Relaxed crystal structures

BaCa(CO3)2 (R32), relaxed in r2SCAN:
{"group": "R32", "cell": {"a": 5.215, "c": 18.017}, "sites": [["Ca", "3a", 0, 0, 0], ["Ba", "3b", 0, 0, 0.5], ["C", "6c", 0, 0, 0.2518], ["O", "18f", 0.2797, 0.0954, 0.2508]]}

Ca2TiSnO6 (R3), relaxed in r2SCAN:
{"group": "R3", "cell": {"a": 5.522, "c": 13.549}, "sites": [["Ca", "3a", 0, 0, 0.277], ["Ca", "3a", 0, 0, 0.7796], ["Ti", "3a", 0, 0, 0.0154], ["Sn", "3a", 0, 0, 0.5147], ["O", "9b", 0.4249, 0.0162, 0.2589], ["O", "9b", 0.002, 0.581, 0.7562]]}

CaMgTi2O6 (R3), relaxed in PBE0:
{"group": "R3", "cell": {"a": 5.241, "c": 13.666}, "sites": [["Ca", "3a", 0, 0, 0.283], ["Mg", "3a", 0, 0, 0.8037], ["Ti", "3a", 0, 0, 0.0211], ["Ti", "3a", 0, 0, 0.5165], ["O", "9b", 0.4283, 0.0111, 0.2471], ["O", "9b", 0.9995, 0.6198, 0.7506]]}

CaZnTi2O6 (R3), relaxed in r2SCAN:
{"group": "R3", "cell": {"a": 5.255, "c": 13.648}, "sites": [["Ca", "3a", 0, 0, 0.283], ["Zn", "3a", 0, 0, 0.7976], ["Ti", "3a", 0, 0, 0.0206], ["Ti", "3a", 0, 0, 0.5182], ["O", "9b", 0.4276, 0.01, 0.2504], ["O", "9b", 0.9986, 0.6218, 0.7524]]}

CaMgTi2O6 (R-3), relaxed in r2SCAN:
{"group": "R-3", "cell": {"a": 5.173, "c": 28.853}, "sites": [["Ca", "6c", 0, 0, 0.3165], ["Mg", "6c", 0, 0, 0.1771], ["Ti", "6c", 0, 0, 0.0774], ["Ti", "6c", 0, 0, 0.43], ["O", "18f", 0.681, 0.9797, 0.125], ["O", "18f", 0.3196, 0.0594, 0.381]]}

CaMgTi2O6 (P42mc), relaxed in r2SCAN:
{"group": "P4_2mc", "cell": {"a": 7.46, "c": 7.579}, "sites": [["Ca", "2a", 0, 0, 0.223], ["Ca", "2b", 0.5, 0.5, 0.7782], ["Mg", "2c", 0, 0.5, 0.746], ["Mg", "2c", 0, 0.5, 0.3201], ["Ti", "8f", 0.2436, 0.2598, 0.0125], ["O", "4d", 0.193, 0, 0.4591], ["O", "4e", 0.3064, 0.5, 0.5319], ["O", "4d", 0.304, 0, 0.0592], ["O", "4e", 0.2052, 0.5, 0.919], ["O", "8f", 0.1924, 0.3083, 0.2447]]}

CaMgTi2O6 (P42/nmc), relaxed in r2SCAN:
{"group": "P4_2/nmc", "origin": 2, "cell": {"a": 7.482, "c": 7.511}, "sites": [["Ca", "4d", 0.25, 0.25, 0.222], ["Mg", "2a", 0.75, 0.25, 0.75], ["Mg", "2b", 0.75, 0.25, 0.25], ["Ti", "8e", 0, 0, 0], ["O", "8g", 0.25, 0.0559, 0.9631], ["O", "8g", 0.25, 0.5473, 0.5709], ["O", "8f", 0.4434, 0.5566, 0.25]]}
